Relaxed structures from a DFT study of gaseous PEt2; name: diethylphosphorus

They can include metastable forms and fragments. An ion may have rearranged or come apart. Learned potentials proposed many of the starting structures.

The neutral form of PEt2 (4 C, 10 H and 1 P atoms, doublet), relaxed in ωB97X-D3(BJ):
15
pbc="F F F"
P -0.637 -0.149 -0.553
C 1.473 -1.506 -1.823
C 1.131 -0.672 -0.588
H 1.282 -0.94 -2.75
H 2.532 -1.807 -1.825
H 0.861 -2.422 -1.865
H 1.763 0.234 -0.543
H 1.345 -1.238 0.336
C -1.983 1.386 1.38
C -0.618 0.792 1.034
H -1.95 1.943 2.33
H -2.325 2.079 0.595
H -2.746 0.598 1.479
H 0.146 1.587 0.957
H -0.273 0.114 1.835

The cation of PEt2 (4 C, 10 H and 1 P atoms, charge +1, singlet), relaxed in ωB97X-D3(BJ):
15
pbc="F F F"
P 1.064 -0.148 0.513
C 0.771 1.275 -1.057
C 0.954 1.635 0.426
H 0.907 0.118 -1.253
H -0.243 1.45 -1.437
H 1.573 1.645 -1.708
H 0.076 2.103 0.882
H 1.887 2.164 0.646
C -0.998 -1.991 0.093
C -0.656 -0.653 0.756
H -0.275 -2.775 0.363
H -1.994 -2.325 0.416
H -1.015 -1.901 -1.005
H -1.363 0.153 0.502
H -0.687 -0.748 1.863

The anion of PEt2 (4 C, 10 H and 1 P atoms, charge -1, singlet), relaxed in ωB97X-D3(BJ):
15
pbc="F F F"
P 1.231 0.727 0.891
C -0.84 1.67 -0.913
C 0.582 1.101 -0.834
H -0.912 2.595 -0.316
H -1.573 0.96 -0.493
H -1.157 1.896 -1.952
H 1.288 1.836 -1.262
H 0.649 0.212 -1.493
C 0.291 -1.995 0.516
C 0.089 -0.704 1.32
H 1.331 -2.348 0.619
H -0.391 -2.811 0.832
H 0.118 -1.82 -0.56
H 0.27 -0.915 2.39
H -0.976 -0.405 1.256
